Relaxed point defects in Ti4InN3 (P63/mmc)

Each is one defect in a periodic cell, named by the atoms that it adds and removes. Nearby atoms may have rearranged, and its site needn't be the most stable one. Unless it was free, the lattice is the bulk crystal's, which may come from another functional.

One In vacancy (In17N54Ti72), relaxed in r2SCAN:
143
Lattice="-9.0611 0 0 4.5306 -7.8472 0 0 0 23.9082" pbc="T T T"
N -3.02 -5.231 0.003
N 0 -5.231 0.006
N 3.02 -5.231 0.003
N -4.531 -2.614 0.004
N -1.51 -2.616 0.006
N 1.51 -2.616 0.006
N -6.039 -0.001 0.004
N -3.022 -0.001 0.004
N 0 -0.001 0.003
Ti -4.531 -6.103 1.249
Ti -1.508 -6.104 1.251
Ti 1.508 -6.104 1.251
Ti -6.041 -3.485 1.251
Ti -3.02 -3.485 1.251
Ti 0 -3.488 1.259
Ti -7.549 -0.874 1.251
Ti -4.531 -0.872 1.26
Ti -1.512 -0.874 1.251
N -3.016 -6.978 2.452
N 0 -6.976 2.464
N 3.016 -6.978 2.452
N -4.531 -4.355 2.452
N -1.521 -4.366 2.475
N 1.521 -4.366 2.475
N -6.04 -1.743 2.464
N -3.021 -1.743 2.464
N 0 -1.731 2.475
Ti -4.531 -7.841 3.552
Ti -1.517 -7.843 3.567
Ti 1.517 -7.843 3.567
Ti -6.035 -5.235 3.552
Ti -3.026 -5.235 3.552
Ti 0 -5.234 3.573
Ti -7.549 -2.614 3.573
Ti -4.531 -2.623 3.567
Ti -1.512 -2.614 3.573
In -1.624 -6.104 5.977
In 1.624 -6.104 5.977
In -5.983 -3.586 5.977
In -3.078 -3.586 5.977
In 0 -3.488 5.977
In -4.531 -0.872 5.977
In -7.608 -0.773 5.977
In -1.453 -0.773 5.977
Ti -4.531 -7.841 8.402
Ti -1.517 -7.843 8.387
Ti 1.517 -7.843 8.387
Ti -6.035 -5.235 8.402
Ti -3.026 -5.235 8.402
Ti 0 -5.234 8.381
Ti -7.549 -2.614 8.381
Ti -4.531 -2.623 8.387
Ti -1.512 -2.614 8.381
N -3.016 -6.978 9.502
N 0 -6.976 9.49
N 3.016 -6.978 9.502
N -4.531 -4.355 9.502
N -1.521 -4.366 9.479
N 1.521 -4.366 9.479
N -6.04 -1.743 9.49
N -3.021 -1.743 9.49
N 0 -1.731 9.479
Ti -4.531 -6.103 10.705
Ti -1.508 -6.104 10.703
Ti 1.508 -6.104 10.703
Ti -6.041 -3.485 10.703
Ti -3.02 -3.485 10.703
Ti 0 -3.488 10.696
Ti -7.549 -0.874 10.703
Ti -4.531 -0.872 10.694
Ti -1.512 -0.874 10.703
N 0 -5.231 11.948
N -4.531 -2.614 11.95
N -1.51 -2.616 11.948
N 1.51 -2.616 11.948
N -6.039 -0.001 11.95
N -3.022 -0.001 11.95
N -3.02 -5.231 11.952
N 3.02 -5.231 11.952
N 0 -0.001 11.952
Ti -3.02 -6.975 13.194
Ti 0 -6.974 13.192
Ti 3.02 -6.975 13.194
Ti -4.531 -4.359 13.194
Ti -1.51 -4.359 13.191
Ti 1.51 -4.359 13.191
Ti -6.042 -1.744 13.192
Ti -3.02 -1.744 13.192
Ti 0 -1.745 13.191
N -4.531 -6.103 14.401
N -1.51 -6.103 14.401
N 1.51 -6.103 14.401
N -6.041 -3.488 14.401
N -3.02 -3.488 14.401
N 0 -3.488 14.4
N -7.551 -0.872 14.401
N -4.531 -0.872 14.4
N -1.51 -0.872 14.401
Ti -3.02 -5.231 15.515
Ti 0 -5.232 15.514
Ti 3.02 -5.231 15.515
Ti -4.531 -2.615 15.515
Ti -1.511 -2.616 15.514
Ti 1.511 -2.616 15.514
Ti -6.04 0 15.515
Ti -3.021 0 15.515
Ti 0 0 15.515
In -3.02 -6.975 17.931
In 0 -6.975 17.931
In 3.02 -6.975 17.931
In -4.531 -4.359 17.931
In -1.51 -4.36 17.931
In 1.51 -4.36 17.931
In -6.041 -1.744 17.931
In -3.02 -1.744 17.931
In 0 -1.744 17.931
Ti -3.02 -5.231 20.348
Ti 0 -5.232 20.348
Ti 3.02 -5.231 20.348
Ti -4.531 -2.615 20.347
Ti -1.511 -2.616 20.348
Ti 1.511 -2.616 20.348
Ti -6.04 0 20.347
Ti -3.021 0 20.347
Ti 0 0 20.348
N -4.531 -6.103 21.462
N -1.51 -6.103 21.461
N 1.51 -6.103 21.461
N -6.041 -3.488 21.461
N -3.02 -3.488 21.461
N 0 -3.488 21.462
N -7.551 -0.872 21.461
N -4.531 -0.872 21.463
N -1.51 -0.872 21.461
Ti -3.02 -6.975 22.668
Ti 0 -6.974 22.671
Ti 3.02 -6.975 22.668
Ti -4.531 -4.359 22.668
Ti -1.51 -4.359 22.672
Ti 1.51 -4.359 22.672
Ti -6.042 -1.744 22.671
Ti -3.02 -1.744 22.671
Ti 0 -1.745 22.672
